Relaxed structures from a DFT study of La in place of Zr at the 180° domain wall on (100) in polar orthorhombic (Pca21) ZrO2

They can include metastable forms and reference structures, such as a clean host or a free molecule. Learned potentials proposed many of the starting structures, and made any amorphous part.

The defect with the wall at one place (LaO128Zr63, charge -1), relaxed in r2SCAN+rVV10:
192
Lattice="5.0826 5.0604 0 -5.0826 5.0604 0 -0.0706 -0.079 42.0612" pbc="T T T"
Zr 0.07 4.964 0.176
Zr 0.069 10.025 0.176
O -2.795 5.824 0.64
O 2.287 5.823 0.639
O -1.267 3.433 1.298
O -1.267 8.493 1.298
O 1.274 3.629 1.399
O 1.274 8.689 1.399
O -0.469 0.782 1.996
O -0.469 5.842 1.996
Zr -2.445 4.927 2.47
Zr 2.638 4.927 2.47
Zr 0.05 2.582 2.796
Zr 0.05 7.643 2.796
O -3.11 6.677 3.287
O 1.973 6.677 3.286
O -1.195 3.964 3.894
O 3.888 3.964 3.894
O -3.741 3.947 4.03
O 1.342 3.947 4.03
O -0.605 1.595 4.582
O -0.605 6.656 4.582
Zr -2.474 2.576 5.088
Zr -2.474 7.636 5.088
Zr 0.069 4.926 5.421
Zr 0.069 9.986 5.421
O -3.151 5.913 5.939
O 1.932 5.913 5.939
O -1.197 3.549 6.496
O -1.196 8.609 6.496
O 1.345 3.553 6.657
O 1.345 8.613 6.657
O -0.613 0.853 7.204
O -0.613 5.913 7.204
Zr -2.471 4.926 7.72
Zr 2.612 4.926 7.72
Zr 0.069 2.574 8.048
Zr 0.069 7.634 8.048
O -3.153 6.647 8.569
O 1.929 6.647 8.569
O -1.194 3.948 9.116
O 3.888 3.948 9.116
O -3.736 3.95 9.278
O 1.347 3.949 9.279
O -0.608 1.586 9.831
O -0.608 6.647 9.831
Zr -2.47 2.573 10.349
Zr -2.471 7.633 10.348
Zr 0.075 4.925 10.678
Zr 0.075 9.985 10.677
O -3.142 5.906 11.19
O 1.941 5.905 11.19
O -1.191 3.55 11.739
O -1.191 8.611 11.739
O 1.349 3.545 11.893
O 1.349 8.605 11.892
O -0.587 0.84 12.474
O -0.587 5.9 12.474
Zr -2.466 4.92 12.977
Zr 2.617 4.92 12.977
Zr 0.084 2.574 13.305
Zr 0.085 7.634 13.304
O -3.101 6.678 13.788
O 1.982 6.678 13.788
O -1.199 3.924 14.367
O 3.883 3.924 14.367
O -3.742 3.975 14.486
O 1.34 3.975 14.487
O -0.479 1.633 15.149
O -0.477 6.694 15.149
Zr -2.469 2.558 15.595
Zr -2.468 7.62 15.595
Zr -4.973 4.904 15.914
Zr 0.108 4.904 15.914
O -2.812 5.762 16.302
O 2.267 5.761 16.302
O 1.257 3.335 17.049
O -1.284 3.663 17.045
O 1.257 8.395 17.047
O -1.284 8.725 17.045
O 0.249 0.704 17.786
O 0.247 5.763 17.787
Zr -2.669 4.906 18.209
Zr 2.411 4.906 18.21
Zr -0.098 2.56 18.531
Zr -0.099 7.62 18.529
O -2.086 6.697 18.938
O 2.997 6.698 18.935
O -3.909 3.978 19.606
O 1.174 3.98 19.614
O -1.369 3.923 19.728
O 3.713 3.922 19.723
O 0.537 1.615 20.296
O 0.536 6.674 20.297
Zr -2.654 2.577 20.82
Zr 2.43 2.577 20.822
Zr -0.105 9.98 21.147
Zr -0.104 4.923 21.153
O -1.98 5.9 21.614
O 3.099 5.896 21.611
O 1.161 3.538 22.211
O 1.159 8.601 22.19
O -1.38 3.554 22.362
O -1.38 8.607 22.354
O 0.573 0.859 22.888
O 0.578 5.905 22.901
Zr -2.657 4.919 23.446
Zr 2.439 4.92 23.446
Zr -0.103 2.571 23.78
Zr -0.107 7.619 23.787
O -1.96 6.626 24.282
O 3.13 6.64 24.259
O -3.94 3.947 24.773
O 1.158 3.959 24.837
O -1.395 3.943 24.998
O 3.697 3.954 24.961
O 0.606 1.577 25.511
O 0.563 6.646 25.558
Zr -2.661 2.597 26.073
Zr 2.454 2.575 26.086
Zr -0.094 4.865 26.436
Zr 4.933 4.976 26.39
O 3.135 6.006 26.929
O -1.867 6.003 27.032
O 1.206 8.744 27.353
O 1.131 3.388 27.477
O 3.608 3.676 27.526
O -1.392 3.574 27.667
O 0.681 5.691 28.127
O 0.456 0.796 28.249
Zr 2.44 4.917 28.746
Zr -2.722 4.914 28.757
La -0.153 7.552 29.007
Zr -0.134 2.571 29.082
O 3.013 6.689 29.588
O -2.287 6.64 29.665
O 1.122 3.941 30.147
O -1.392 3.98 30.312
O -3.898 4.064 30.284
O 3.599 4.004 30.415
O 0.392 1.657 30.954
O 0.633 6.584 31.029
Zr -2.657 2.591 31.41
Zr 2.345 2.581 31.417
Zr -0.137 4.914 31.745
Zr 4.936 4.923 31.748
O -1.99 5.929 32.287
O 3.088 5.947 32.334
O 1.123 3.566 32.836
O 1.134 8.6 32.857
O -1.414 3.553 33.001
O -1.417 8.617 33.012
O 0.567 0.864 33.555
O 0.52 5.887 33.61
Zr -2.672 4.934 34.038
Zr 2.404 4.943 34.047
Zr -0.138 2.575 34.376
Zr -0.134 7.637 34.368
O -1.998 6.651 34.932
O 3.1 6.65 34.944
O 1.134 3.936 35.469
O -3.947 3.951 35.47
O -1.407 3.963 35.626
O 3.674 3.962 35.631
O 0.544 1.591 36.196
O 0.549 6.659 36.208
Zr -2.672 2.582 36.675
Zr 2.411 2.577 36.67
Zr -0.126 4.928 37.001
Zr -0.128 9.984 37.004
O -1.993 5.91 37.554
O 3.088 5.914 37.557
O 1.14 3.563 38.098
O 1.14 8.624 38.103
O -1.406 3.537 38.231
O -1.406 8.595 38.232
O 0.515 0.829 38.849
O 0.512 5.886 38.852
Zr -2.65 4.926 39.296
Zr 2.432 4.925 39.295
Zr -0.15 2.58 39.623
Zr -0.15 7.64 39.624
O -2.12 6.719 40.141
O 2.963 6.719 40.141
O -3.876 3.884 40.731
O 1.206 3.883 40.73
O -1.336 4.069 40.831
O 3.746 4.07 40.831
O 0.216 1.688 41.492
O 0.216 6.748 41.494
Zr -2.67 2.548 41.916
Zr 2.413 2.547 41.916

The defect with the wall at one place (LaO128Zr63, charge -1), relaxed in r2SCAN+rVV10:
192
Lattice="5.0826 5.0604 0 -5.0826 5.0604 0 -0.0706 -0.079 42.0612" pbc="T T T"
Zr 0.077 4.947 0.146
Zr 0.077 10.008 0.147
O -2.812 5.806 0.575
O 2.272 5.807 0.575
O -1.259 3.425 1.237
O -1.259 8.485 1.234
O 1.282 3.611 1.339
O 1.281 8.67 1.338
O -0.477 0.775 1.925
O -0.477 5.834 1.926
Zr -2.446 4.914 2.439
Zr 2.636 4.914 2.439
Zr 0.052 2.569 2.768
Zr 0.052 7.628 2.766
O -3.114 6.664 3.218
O 1.968 6.664 3.219
O -1.194 3.956 3.837
O 3.889 3.954 3.829
O -3.74 3.93 3.968
O 1.342 3.931 3.973
O -0.612 1.578 4.508
O -0.61 6.638 4.511
Zr -2.475 2.566 5.06
Zr -2.474 7.626 5.059
Zr 0.068 4.916 5.395
Zr 0.069 9.974 5.389
O -3.154 5.899 5.871
O 1.924 5.904 5.874
O -1.197 3.533 6.443
O -1.195 8.596 6.421
O 1.343 3.546 6.606
O 1.344 8.6 6.598
O -0.621 0.858 7.123
O -0.625 5.904 7.137
Zr -2.478 4.913 7.689
Zr 2.619 4.912 7.689
Zr 0.066 2.563 8.021
Zr 0.071 7.61 8.028
O -3.174 6.629 8.507
O 1.917 6.615 8.53
O 3.905 3.938 9.011
O -1.194 3.949 9.075
O -3.733 3.945 9.205
O 1.359 3.935 9.242
O -0.649 1.566 9.75
O -0.605 6.635 9.797
Zr -2.491 2.568 10.33
Zr -2.458 7.649 10.316
Zr -4.969 4.969 10.632
Zr 0.058 4.858 10.678
O -3.176 6.002 11.174
O 1.826 5.999 11.277
O -1.242 8.737 11.592
O -1.165 3.381 11.717
O -3.642 3.67 11.77
O 1.357 3.569 11.911
O -0.72 5.686 12.367
O -0.495 0.789 12.49
Zr -2.476 4.91 12.99
Zr 2.686 4.906 13.001
La 0.119 7.545 13.248
Zr 0.098 2.562 13.324
O -3.052 6.681 13.831
O 2.25 6.631 13.909
O -1.157 3.932 14.387
O 3.862 4.056 14.526
O 1.356 3.971 14.557
O -3.634 3.995 14.66
O -0.429 1.647 15.195
O -0.671 6.575 15.268
Zr -2.381 2.573 15.66
Zr -2.461 7.643 15.653
Zr -4.971 4.916 15.991
Zr 0.102 4.906 15.988
O 1.952 5.922 16.532
O -3.126 5.941 16.578
O -1.158 3.558 17.077
O -1.169 8.592 17.098
O 1.379 3.547 17.247
O 1.382 8.611 17.259
O -0.606 0.857 17.794
O -0.559 5.881 17.849
Zr -2.438 4.936 18.291
Zr 2.638 4.927 18.282
Zr 0.1 2.566 18.619
Zr 0.098 7.628 18.611
O -3.14 6.638 19.19
O 1.957 6.639 19.179
O -1.169 3.929 19.71
O 3.912 3.943 19.712
O -3.709 3.949 19.882
O 1.372 3.95 19.877
O -0.587 1.579 20.429
O -0.593 6.647 20.441
Zr -2.447 2.566 20.917
Zr -2.447 7.631 20.922
Zr -4.99 4.918 21.245
Zr 0.091 4.922 21.243
O -3.134 5.913 21.806
O 1.947 5.91 21.803
O -1.173 3.553 22.335
O -1.173 8.614 22.34
O 1.367 3.541 22.501
O 1.368 8.6 22.503
O -0.592 0.849 23.061
O -0.589 5.906 23.064
Zr -2.452 4.924 23.547
Zr 2.629 4.924 23.548
Zr 0.09 2.571 23.875
Zr 0.09 7.631 23.877
O -3.13 6.646 24.422
O 1.953 6.647 24.422
O -1.178 3.937 24.964
O 3.904 3.938 24.965
O -3.72 3.953 25.116
O 1.362 3.953 25.115
O -0.576 1.593 25.706
O -0.576 6.654 25.707
Zr -2.456 2.57 26.175
Zr -2.456 7.63 26.175
Zr -4.991 4.915 26.504
Zr 0.092 4.915 26.503
O -3.096 5.875 27.019
O 1.986 5.875 27.019
O -1.194 3.568 27.594
O -1.194 8.629 27.595
O 1.346 3.512 27.708
O 1.346 8.573 27.708
O -0.477 0.794 28.381
O -0.476 5.854 28.381
Zr -2.466 4.931 28.794
Zr 2.617 4.931 28.794
Zr 0.107 2.586 29.113
Zr 0.107 7.646 29.113
O -2.813 6.787 29.53
O 2.269 6.787 29.53
O -1.283 3.826 30.272
O 3.8 3.826 30.272
O -3.824 4.156 30.271
O 1.259 4.155 30.271
O 0.248 1.728 31.015
O 0.248 6.788 31.016
Zr -2.677 2.586 31.41
Zr 2.406 2.587 31.41
Zr -0.101 4.931 31.728
Zr -0.1 9.992 31.728
O -2.092 5.855 32.167
O 2.991 5.856 32.167
O 1.171 3.515 32.833
O 1.171 8.575 32.833
O -1.372 3.565 32.948
O -1.372 8.626 32.947
O 0.526 0.812 33.532
O 0.526 5.873 33.532
Zr -2.657 4.915 34.018
Zr 2.426 4.915 34.018
Zr -0.111 2.571 34.347
Zr -0.111 7.631 34.347
O -1.995 6.655 34.84
O 3.088 6.655 34.839
O -3.926 3.947 35.426
O 1.157 3.947 35.426
O -1.385 3.944 35.57
O 3.697 3.944 35.57
O 0.553 1.589 36.139
O 0.553 6.65 36.139
Zr -2.656 2.569 36.641
Zr 2.427 2.569 36.641
Zr -0.11 4.916 36.977
Zr -0.11 9.976 36.977
O -1.989 5.894 37.479
O 3.094 5.894 37.479
O 1.155 3.544 38.043
O 1.156 8.605 38.043
O -1.392 3.528 38.172
O -1.392 8.588 38.171
O 0.518 0.813 38.786
O 0.518 5.873 38.786
Zr -2.639 4.91 39.266
Zr 2.444 4.91 39.266
Zr -0.143 2.567 39.593
Zr -0.143 7.627 39.594
O -2.122 6.712 40.071
O 2.96 6.712 40.071
O -3.864 3.866 40.67
O 1.219 3.866 40.67
O -1.324 4.06 40.768
O 3.759 4.061 40.767
O 0.202 1.673 41.429
O 0.203 6.732 41.429
Zr -2.662 2.53 41.886
Zr 2.42 2.53 41.886

The defect with the wall at one place (LaO128Zr63, charge -1), relaxed in r2SCAN+rVV10:
192
Lattice="5.0826 5.0604 0 -5.0826 5.0604 0 -0.0706 -0.079 42.0612" pbc="T T T"
Zr 0.077 4.959 0.168
Zr 0.077 10.019 0.168
O -2.794 5.818 0.619
O 2.288 5.818 0.619
O -1.259 3.43 1.279
O -1.259 8.491 1.279
O 1.281 3.623 1.379
O 1.281 8.684 1.379
O -0.466 0.78 1.974
O -0.466 5.84 1.974
Zr -2.441 4.923 2.461
Zr 2.642 4.923 2.461
Zr 0.056 2.579 2.788
Zr 0.056 7.639 2.788
O -3.106 6.674 3.265
O 1.977 6.674 3.264
O -1.189 3.963 3.876
O 3.894 3.963 3.876
O -3.735 3.942 4.011
O 1.347 3.942 4.011
O -0.6 1.592 4.56
O -0.6 6.652 4.56
Zr -2.469 2.574 5.08
Zr -2.469 7.634 5.08
Zr 0.074 4.923 5.412
Zr 0.074 9.984 5.412
O -3.146 5.91 5.917
O 1.937 5.91 5.917
O -1.191 3.544 6.478
O -1.191 8.605 6.478
O 1.35 3.552 6.638
O 1.35 8.612 6.638
O -0.608 0.851 7.181
O -0.608 5.911 7.181
Zr -2.466 4.923 7.711
Zr 2.617 4.923 7.711
Zr 0.074 2.571 8.04
Zr 0.074 7.631 8.04
O -3.147 6.646 8.547
O 1.935 6.645 8.547
O -1.189 3.948 9.097
O 3.894 3.948 9.097
O -3.731 3.946 9.259
O 1.352 3.946 9.26
O -0.603 1.583 9.809
O -0.604 6.644 9.809
Zr -2.466 2.572 10.34
Zr -2.466 7.632 10.34
Zr 0.081 4.924 10.67
Zr 0.08 9.984 10.669
O -3.137 5.903 11.168
O 1.947 5.903 11.168
O -1.186 3.547 11.721
O -1.186 8.608 11.72
O 1.354 3.545 11.876
O 1.354 8.604 11.873
O -0.583 0.839 12.451
O -0.581 5.899 12.452
Zr -2.461 4.918 12.969
Zr 2.622 4.918 12.969
Zr 0.09 2.571 13.298
Zr 0.09 7.632 13.296
O -3.092 6.679 13.766
O 1.987 6.678 13.766
O -1.194 3.925 14.35
O 3.887 3.922 14.347
O -3.739 3.975 14.465
O 1.344 3.972 14.473
O -0.472 1.631 15.125
O -0.471 6.69 15.13
Zr -2.464 2.559 15.585
Zr -2.464 7.619 15.589
Zr -4.974 4.897 15.906
Zr 0.118 4.905 15.909
O -2.81 5.764 16.284
O 2.279 5.757 16.278
O 1.262 3.335 17.041
O -1.278 3.667 17.029
O 1.257 8.393 17.019
O -1.279 8.716 17.027
O 0.244 0.72 17.758
O 0.268 5.761 17.777
Zr -2.674 4.903 18.196
Zr 2.417 4.911 18.202
Zr -0.099 2.567 18.524
Zr -0.094 7.614 18.536
O -2.073 6.679 18.941
O 2.998 6.706 18.912
O -3.926 3.982 19.553
O 1.177 3.987 19.616
O -1.379 3.932 19.719
O 3.711 3.941 19.681
O 0.553 1.617 20.277
O 0.515 6.686 20.331
Zr -2.662 2.607 20.807
Zr 2.448 2.58 20.817
Zr 4.937 4.969 21.125
Zr -0.093 4.864 21.173
O 3.101 5.984 21.626
O -1.899 5.983 21.735
O 1.213 8.741 22.103
O 1.143 3.385 22.229
O 3.613 3.672 22.252
O -1.386 3.566 22.391
O 0.655 5.672 22.881
O 0.438 0.787 22.987
Zr -2.718 4.912 23.489
Zr 2.435 4.912 23.473
La -0.147 7.557 23.741
Zr -0.129 2.569 23.816
O 3.002 6.692 24.307
O -2.293 6.646 24.385
O 1.126 3.942 24.888
O -1.39 3.979 25.04
O -3.894 4.068 25.02
O 3.601 4.004 25.144
O 0.389 1.657 25.686
O 0.63 6.587 25.763
Zr -2.656 2.588 26.139
Zr 2.347 2.582 26.147
Zr -0.134 4.911 26.476
Zr 4.938 4.922 26.479
O -1.99 5.927 27.015
O 3.088 5.945 27.064
O 1.126 3.562 27.568
O 1.136 8.596 27.588
O -1.412 3.553 27.732
O -1.416 8.617 27.745
O 0.57 0.861 28.282
O 0.523 5.884 28.338
Zr -2.671 4.932 28.768
Zr 2.404 4.941 28.779
Zr -0.134 2.572 29.106
Zr -0.131 7.634 29.099
O -1.992 6.644 29.665
O 3.107 6.643 29.677
O -3.945 3.949 30.199
O 1.136 3.934 30.198
O -1.406 3.955 30.364
O 3.675 3.953 30.37
O 0.555 1.585 30.915
O 0.56 6.652 30.926
Zr -2.669 2.577 31.41
Zr 2.413 2.571 31.404
Zr -0.124 4.928 31.73
Zr -0.126 9.984 31.732
O -1.978 5.917 32.292
O 3.104 5.921 32.295
O 1.14 3.559 32.822
O 1.14 8.619 32.827
O -1.401 3.548 32.991
O -1.402 8.608 32.993
O 0.564 0.857 33.543
O 0.56 5.914 33.546
Zr -2.663 4.93 34.036
Zr 2.419 4.93 34.035
Zr -0.122 2.576 34.362
Zr -0.123 7.636 34.364
O -1.978 6.646 34.916
O 3.105 6.646 34.916
O -3.938 3.944 35.451
O 1.144 3.943 35.45
O -1.397 3.957 35.611
O 3.686 3.957 35.612
O 0.559 1.588 36.176
O 0.559 6.649 36.177
Zr -2.661 2.574 36.663
Zr 2.421 2.574 36.663
Zr -0.118 4.923 36.995
Zr -0.117 9.983 36.995
O -1.984 5.908 37.535
O 3.098 5.908 37.535
O 1.149 3.558 38.08
O 1.149 8.618 38.08
O -1.397 3.534 38.214
O -1.397 8.594 38.214
O 0.522 0.825 38.829
O 0.521 5.884 38.829
Zr -2.642 4.921 39.287
Zr 2.441 4.921 39.287
Zr -0.143 2.576 39.615
Zr -0.143 7.636 39.615
O -2.115 6.716 40.12
O 2.968 6.716 40.12
O -3.868 3.878 40.711
O 1.215 3.878 40.711
O -1.328 4.066 40.812
O 3.755 4.066 40.812
O 0.218 1.683 41.473
O 0.218 6.743 41.473
Zr -2.662 2.542 41.907
Zr 2.42 2.542 41.907

The defect with the wall at one place (LaO128Zr63, charge -1), relaxed in r2SCAN+rVV10:
192
Lattice="5.0826 5.0604 0 -5.0826 5.0604 0 -0.0706 -0.079 42.0612" pbc="T T T"
Zr 0.078 4.96 0.168
Zr 0.078 10.02 0.168
O -2.793 5.82 0.619
O 2.289 5.819 0.619
O -1.259 3.433 1.279
O -1.259 8.493 1.279
O 1.282 3.625 1.379
O 1.282 8.686 1.379
O -0.465 0.782 1.974
O -0.465 5.843 1.974
Zr -2.44 4.926 2.461
Zr 2.643 4.926 2.461
Zr 0.056 2.581 2.788
Zr 0.056 7.642 2.788
O -3.105 6.677 3.264
O 1.977 6.677 3.264
O -1.189 3.966 3.875
O 3.894 3.966 3.875
O -3.735 3.946 4.011
O 1.348 3.946 4.011
O -0.601 1.595 4.559
O -0.601 6.656 4.559
Zr -2.469 2.578 5.08
Zr -2.469 7.639 5.08
Zr 0.074 4.928 5.412
Zr 0.074 9.988 5.412
O -3.148 5.915 5.917
O 1.935 5.915 5.917
O -1.192 3.549 6.477
O -1.192 8.61 6.477
O 1.35 3.557 6.64
O 1.35 8.618 6.639
O -0.611 0.857 7.179
O -0.611 5.917 7.179
Zr -2.467 4.93 7.712
Zr 2.615 4.93 7.712
Zr 0.072 2.576 8.039
Zr 0.072 7.636 8.039
O -3.153 6.649 8.549
O 1.929 6.649 8.549
O -1.191 3.954 9.096
O 3.892 3.954 9.096
O -3.732 3.95 9.264
O 1.35 3.949 9.264
O -0.613 1.587 9.801
O -0.613 6.647 9.802
Zr -2.468 2.578 10.342
Zr -2.469 7.638 10.342
Zr 0.075 4.931 10.669
Zr 0.074 9.992 10.668
O -3.152 5.917 11.174
O 1.932 5.917 11.173
O -1.189 3.554 11.72
O -1.189 8.615 11.72
O 1.351 3.557 11.887
O 1.351 8.616 11.885
O -0.607 0.859 12.43
O -0.606 5.92 12.431
Zr -2.467 4.929 12.971
Zr 2.615 4.93 12.971
Zr 0.08 2.576 13.302
Zr 0.079 7.638 13.297
O -3.135 6.66 13.792
O 1.942 6.659 13.791
O -1.187 3.954 14.346
O 3.895 3.953 14.345
O -3.731 3.959 14.498
O 1.353 3.954 14.504
O -0.583 1.599 15.072
O -0.585 6.661 15.076
Zr -2.464 2.583 15.598
Zr -2.46 7.645 15.601
Zr -4.999 4.925 15.929
Zr 0.091 4.935 15.928
O -3.103 5.887 16.394
O 1.994 5.878 16.383
O -1.194 3.576 16.974
O -1.195 8.638 16.974
O 1.347 3.531 17.105
O 1.337 8.579 17.085
O -0.486 0.826 17.75
O -0.46 5.866 17.756
Zr -2.47 4.936 18.207
Zr 2.614 4.949 18.22
Zr 0.122 2.602 18.535
Zr 0.113 7.654 18.561
O -2.795 6.788 18.918
O 2.236 6.8 18.91
O 3.804 3.858 19.635
O -3.837 4.185 19.622
O -1.284 3.839 19.654
O 1.266 4.161 19.681
O 0.25 1.748 20.396
O 0.23 6.798 20.456
Zr -2.659 2.627 20.824
Zr 2.43 2.587 20.84
Zr 4.953 4.975 21.145
Zr -0.085 4.884 21.18
O 2.97 5.937 21.583
O -2.03 5.916 21.677
O 1.232 8.717 22.139
O 3.631 3.682 22.242
O 1.176 3.372 22.267
O -1.364 3.56 22.376
O 0.572 5.614 22.945
O 0.4 0.763 23.009
Zr -2.707 4.899 23.496
Zr 2.42 4.903 23.474
La -0.138 7.565 23.744
Zr -0.124 2.567 23.821
O 2.976 6.699 24.288
O -2.304 6.652 24.365
O 1.131 3.935 24.91
O -1.385 3.97 25.037
O -3.888 4.068 25.032
O 3.602 4.003 25.138
O 0.381 1.653 25.69
O 0.623 6.59 25.774
Zr -2.656 2.581 26.14
Zr 2.351 2.577 26.146
Zr -0.129 4.905 26.479
Zr 4.94 4.916 26.481
O -1.994 5.916 27.008
O 3.083 5.935 27.061
O 1.131 3.551 27.574
O 1.141 8.588 27.593
O -1.407 3.546 27.731
O -1.412 8.609 27.742
O 0.569 0.853 28.285
O 0.522 5.873 28.343
Zr -2.668 4.926 28.768
Zr 2.408 4.934 28.78
Zr -0.13 2.567 29.108
Zr -0.126 7.628 29.099
O -1.991 6.641 29.663
O 3.107 6.639 29.675
O -3.941 3.946 30.201
O 1.14 3.931 30.201
O 3.68 3.948 30.369
O -1.402 3.95 30.364
O 0.556 1.581 30.916
O 0.562 6.649 30.928
Zr -2.666 2.573 31.41
Zr 2.417 2.567 31.405
Zr -0.12 4.924 31.731
Zr -0.122 9.98 31.733
O -1.976 5.913 32.291
O 3.106 5.916 32.295
O 1.143 3.555 32.824
O 1.144 8.615 32.829
O -1.398 3.545 32.991
O -1.398 8.604 32.992
O 0.566 0.853 33.544
O 0.563 5.91 33.547
Zr -2.66 4.928 34.036
Zr 2.422 4.927 34.035
Zr -0.119 2.573 34.363
Zr -0.119 7.633 34.364
O -1.976 6.644 34.916
O 3.108 6.644 34.916
O -3.935 3.943 35.452
O 1.147 3.941 35.451
O -1.394 3.955 35.611
O 3.688 3.955 35.612
O 0.562 1.587 36.177
O 0.562 6.648 36.178
Zr -2.659 2.573 36.663
Zr 2.424 2.573 36.663
Zr -0.115 4.922 36.995
Zr -0.115 9.982 36.995
O -1.982 5.907 37.535
O 3.101 5.907 37.535
O 1.151 3.557 38.08
O 1.151 8.618 38.081
O -1.395 3.533 38.214
O -1.395 8.593 38.214
O 0.524 0.824 38.829
O 0.523 5.884 38.829
Zr -2.64 4.921 39.287
Zr 2.443 4.921 39.288
Zr -0.141 2.575 39.615
Zr -0.141 7.636 39.615
O -2.113 6.717 40.12
O 2.969 6.717 40.12
O -3.866 3.879 40.711
O 1.216 3.879 40.711
O -1.326 4.067 40.812
O 3.757 4.067 40.812
O 0.219 1.684 41.473
O 0.219 6.744 41.473
Zr -2.661 2.544 41.908
Zr 2.422 2.544 41.908

The defect with the wall at one place (LaO128Zr63, charge -1), relaxed in r2SCAN+rVV10:
192
Lattice="5.0826 5.0604 0 -5.0826 5.0604 0 -0.0706 -0.079 42.0612" pbc="T T T"
Zr 0.073 4.955 0.167
Zr 0.073 10.015 0.167
O -2.796 5.816 0.619
O 2.286 5.816 0.619
O -1.264 3.431 1.28
O -1.264 8.492 1.28
O 1.277 3.622 1.38
O 1.277 8.683 1.38
O -0.47 0.781 1.974
O -0.47 5.841 1.975
Zr -2.447 4.928 2.461
Zr 2.635 4.928 2.461
Zr 0.049 2.581 2.787
Zr 0.048 7.641 2.787
O -3.113 6.678 3.266
O 1.97 6.678 3.266
O -1.198 3.969 3.876
O 3.885 3.969 3.876
O -3.745 3.949 4.013
O 1.338 3.948 4.013
O -0.612 1.599 4.561
O -0.612 6.66 4.561
Zr -2.479 2.584 5.08
Zr -2.479 7.644 5.08
Zr 0.062 4.932 5.412
Zr 0.062 9.993 5.412
O -3.162 5.923 5.92
O 1.921 5.923 5.919
O -1.206 3.558 6.479
O -1.206 8.619 6.479
O 1.337 3.566 6.643
O 1.337 8.626 6.643
O -0.626 0.866 7.18
O -0.626 5.927 7.18
Zr -2.483 4.941 7.713
Zr 2.6 4.942 7.713
Zr 0.055 2.586 8.04
Zr 0.055 7.647 8.04
O -3.172 6.659 8.553
O 1.911 6.659 8.553
O -1.208 3.967 9.098
O 3.875 3.967 9.098
O -3.75 3.962 9.268
O 1.332 3.962 9.269
O -0.635 1.601 9.802
O -0.635 6.661 9.802
Zr -2.487 2.594 10.344
Zr 2.596 2.594 10.344
Zr 0.054 4.948 10.67
Zr 0.055 10.008 10.67
O -3.177 5.939 11.181
O 1.906 5.938 11.178
O -1.211 3.574 11.723
O -1.211 8.634 11.722
O 1.331 3.578 11.895
O 1.33 8.637 11.894
O -0.636 0.883 12.425
O -0.635 5.943 12.428
Zr -2.491 4.952 12.976
Zr 2.593 4.953 12.974
Zr 0.053 2.598 13.3
Zr 0.053 7.658 13.303
O -3.176 6.673 13.806
O 1.91 6.676 13.8
O -1.211 3.977 14.35
O 3.871 3.977 14.345
O -3.753 3.978 14.515
O 1.325 3.977 14.517
O -0.634 1.614 15.052
O -0.631 6.669 15.063
Zr -2.489 2.603 15.601
Zr 2.593 2.612 15.604
Zr -5.029 4.966 15.936
Zr 0.055 4.954 15.935
O -3.159 5.95 16.439
O 1.911 5.931 16.41
O -1.212 3.586 16.982
O -1.213 8.65 16.964
O 1.326 3.565 17.14
O 1.333 8.641 17.113
O -0.597 0.884 17.694
O -0.612 5.941 17.723
Zr -2.494 4.955 18.223
Zr 2.582 4.952 18.23
Zr 0.088 7.669 18.544
Zr 0.053 2.62 18.594
O 1.999 6.733 18.978
O -3.135 6.69 19.116
O 3.845 3.95 19.573
O -1.241 3.966 19.614
O 1.29 4.046 19.74
O -3.772 4.065 19.689
O -0.573 1.625 20.358
O -0.309 6.854 20.435
Zr -2.544 2.583 20.833
Zr -2.425 7.687 20.847
Zr -5.015 4.94 21.149
Zr -0.017 4.936 21.228
O -2.221 5.85 21.68
O 1.984 5.913 21.679
O 3.709 3.925 22.211
O 1.335 8.655 22.194
O 1.291 3.285 22.282
O -1.286 3.439 22.306
O 0.42 0.775 22.964
O 0.089 5.35 23.223
Zr -2.563 4.867 23.507
Zr 2.291 4.893 23.524
La -0.095 7.568 23.719
Zr -0.065 2.545 23.81
O 2.951 6.66 24.245
O -2.284 6.651 24.37
O 1.17 3.891 24.972
O -3.839 4.057 25.015
O -1.352 3.877 25.069
O 3.64 3.97 25.112
O 0.406 1.613 25.679
O 0.632 6.571 25.754
Zr -2.64 2.544 26.142
Zr 2.397 2.543 26.153
Zr -0.109 4.877 26.485
Zr -0.11 9.944 26.455
O -1.969 5.871 27.007
O 3.098 5.893 27.043
O 1.154 3.516 27.582
O 1.165 8.556 27.586
O -1.385 3.514 27.739
O -1.385 8.574 27.732
O 0.586 0.819 28.279
O 0.548 5.848 28.333
Zr -2.651 4.894 28.767
Zr 2.432 4.901 28.771
Zr -0.107 2.535 29.103
Zr -0.105 7.599 29.096
O -1.972 6.612 29.659
O 3.122 6.609 29.671
O -3.924 3.917 30.198
O 1.159 3.907 30.201
O -1.384 3.921 30.365
O 3.699 3.921 30.363
O 0.576 1.553 30.915
O 0.577 6.623 30.925
Zr -2.65 2.546 31.406
Zr 2.433 2.543 31.4
Zr -0.106 4.897 31.727
Zr -0.108 9.954 31.73
O -1.962 5.89 32.29
O 3.121 5.891 32.293
O 1.157 3.53 32.823
O 1.157 8.592 32.826
O -1.386 3.522 32.99
O -1.386 8.581 32.99
O 0.576 0.83 33.543
O 0.575 5.889 33.545
Zr -2.649 4.907 34.033
Zr 2.433 4.906 34.033
Zr -0.109 2.552 34.361
Zr -0.109 7.612 34.361
O -1.968 6.625 34.915
O 3.115 6.625 34.916
O -3.928 3.925 35.449
O 1.154 3.924 35.449
O -1.387 3.937 35.61
O 3.696 3.937 35.61
O 0.568 1.57 36.177
O 0.568 6.631 36.178
Zr -2.654 2.558 36.661
Zr 2.429 2.558 36.661
Zr -0.111 4.906 36.993
Zr -0.111 9.966 36.993
O -1.978 5.893 37.535
O 3.105 5.893 37.535
O 1.154 3.545 38.08
O 1.154 8.605 38.08
O -1.393 3.52 38.213
O -1.393 8.581 38.213
O 0.524 0.812 38.829
O 0.524 5.873 38.83
Zr -2.639 4.911 39.286
Zr 2.443 4.911 39.286
Zr -0.141 2.564 39.614
Zr -0.141 7.625 39.614
O -2.116 6.708 40.121
O 2.967 6.708 40.121
O -3.869 3.872 40.712
O 1.213 3.872 40.712
O -1.328 4.059 40.811
O 3.754 4.059 40.811
O 0.216 1.678 41.474
O 0.216 6.739 41.474
Zr -2.664 2.539 41.906
Zr 2.418 2.539 41.906
